Relaxed point defects in ZrNiPAs (P4/nmm)

Each is one defect in a periodic cell, named by the atoms that it adds and removes. Nearby atoms may have rearranged, and its site needn't be the most stable one. Unless it was free, the lattice is the bulk crystal's, which may come from another functional.

One interstitial He atom (As4HeNi4P4Zr4), relaxed in r2SCAN with the lattice free:
17
Lattice="3.7318 -3.7318 -0.0013 3.7302 -7.4622 9.1074 -14.9241 14.9242 -18.2136" pbc="T T T"
P -8.632 8.355 -13.633
P -10.296 10.017 -13.633
Zr -8.431 6.49 -11.529
As -10.296 8.355 -10.515
Ni -4.726 4.623 -9.016
Ni -6.565 6.463 -9.02
As -4.698 2.757 -7.564
Zr -6.565 4.624 -6.491
He -2.831 0.889 -3.606
Zr -0.968 -0.973 -2.423
As -2.836 0.895 -1.28
Ni 2.79 -2.838 0.086
Ni 0.898 -0.945 0.092
As 2.763 -4.704 1.542
Zr 0.898 -2.839 2.449
P 2.966 -6.57 4.581
P 0.896 -4.501 4.582
